Relaxed surfaces of BaTa2O6 (P4/mmm)

Miller indices refer to the conventional cell with roughly a = 4.0 Å, c = 8.1 Å. A slab's termination, or an adsorbate's site, needn't be the most stable one. Unless it was free, the lattice is the bulk crystal's, which may come from another functional.

A (102) slab (4 Ba, 24 O and 8 Ta atoms), relaxed in r2SCAN+rVV10 with the first 14 atoms held:
36
Lattice="3.9585 0 0 0 11.3037 0 0 0 27.1429" pbc="T T F"
Ta 1.979 2.848 12.055
Ba 0 5.759 12.138
O 0 8.542 12.097
O 0 2.975 12.179
Ta 1.979 8.67 12.222
O 1.979 7.156 13.51
O 1.979 1.588 13.592
O 1.979 4.372 13.551
O 1.979 10.024 13.551
Ta 1.979 0.075 14.88
O 0 5.77 14.922
O 0 0.202 15.005
Ba 0 2.986 14.964
Ta 1.979 5.897 15.047
O 1.979 10.648 7.91
O 1.979 7.084 7.967
Ba 0 8.829 8.272
O 0 5.628 9.266
Ta 1.979 5.884 9.379
Ta 1.979 0.008 9.621
O 0 11.301 9.675
O 1.979 1.696 10.577
O 1.979 9.693 10.573
O 1.979 4.39 10.78
O 1.979 7.112 10.753
O 1.979 1.633 16.349
O 1.979 4.355 16.322
O 1.979 7.049 16.525
O 1.979 10.356 16.529
O 0 8.748 17.426
Ta 1.979 8.737 17.481
Ta 1.979 2.86 17.723
O 0 3.117 17.836
Ba 0 11.219 18.83
O 1.979 1.66 19.135
O 1.979 9.399 19.192

A (100) slab (10 Ba, 60 O and 20 Ta atoms), relaxed in r2SCAN+rVV10 with the first 24 atoms held:
90
Lattice="3.9585 0 0 0 16.1361 0 0 0 35.5927" pbc="T T F"
Ba 0 0 15.817
O 1.979 1.958 15.817
O 1.979 6.11 15.817
Ba 0 8.068 15.817
O 1.979 10.026 15.817
O 1.979 14.178 15.817
O 1.979 0 17.796
O 0 1.958 17.796
Ta 1.979 2.136 17.796
O 1.979 4.034 17.796
Ta 1.979 5.932 17.796
O 0 6.11 17.796
O 1.979 8.068 17.796
O 0 10.026 17.796
Ta 1.979 10.204 17.796
O 1.979 12.102 17.796
Ta 1.979 14 17.796
O 0 14.178 17.796
Ba 0 0 19.776
O 1.979 1.958 19.776
O 1.979 6.11 19.776
Ba 0 8.068 19.776
O 1.979 10.026 19.776
O 1.979 14.178 19.776
Ba 0 8.068 7.76
O 1.979 6.269 7.879
O 1.979 9.867 7.879
O 1.979 3.922 9.616
O 1.979 12.214 9.616
O 0 1.933 9.733
Ta 1.979 5.91 9.665
Ta 1.979 10.226 9.665
O 0 14.203 9.733
O 1.979 0 9.817
O 0 6.077 9.829
O 0 10.059 9.829
O 1.979 8.068 9.88
Ta 1.979 2.067 9.981
Ta 1.979 14.069 9.981
Ba 0 8.068 11.731
O 1.979 1.991 11.817
O 1.979 6.06 11.85
O 1.979 10.076 11.85
O 1.979 14.145 11.817
Ba 0 0 11.866
Ta 1.979 5.985 13.742
Ta 1.979 10.151 13.742
O 1.979 0 13.796
O 0 1.962 13.801
O 1.979 4.023 13.848
O 0 6.128 13.833
O 1.979 8.068 13.806
O 0 10.008 13.833
O 1.979 12.113 13.848
O 0 14.174 13.801
Ta 1.979 2.182 13.913
Ta 1.979 13.955 13.913
O 1.979 4.045 21.745
Ta 1.979 5.887 21.68
Ta 1.979 10.25 21.68
O 1.979 12.091 21.745
O 1.979 0 21.786
O 0 1.94 21.759
O 0 6.106 21.792
O 1.979 8.068 21.797
O 0 10.03 21.792
O 0 14.196 21.759
Ta 1.979 2.083 21.85
Ta 1.979 14.053 21.85
O 1.979 2.008 23.743
Ba 0 8.068 23.726
O 1.979 14.128 23.743
O 1.979 6.077 23.776
O 1.979 10.06 23.776
Ba 0 0 23.862
Ta 1.979 6.001 25.611
Ta 1.979 10.135 25.611
O 1.979 0 25.712
O 0 1.991 25.763
O 1.979 8.068 25.776
O 0 14.145 25.763
Ta 1.979 2.158 25.928
O 0 6.135 25.86
O 0 10.001 25.86
Ta 1.979 13.978 25.928
O 1.979 4.146 25.976
O 1.979 11.991 25.976
O 1.979 1.799 27.714
O 1.979 14.337 27.714
Ba 0 0 27.833
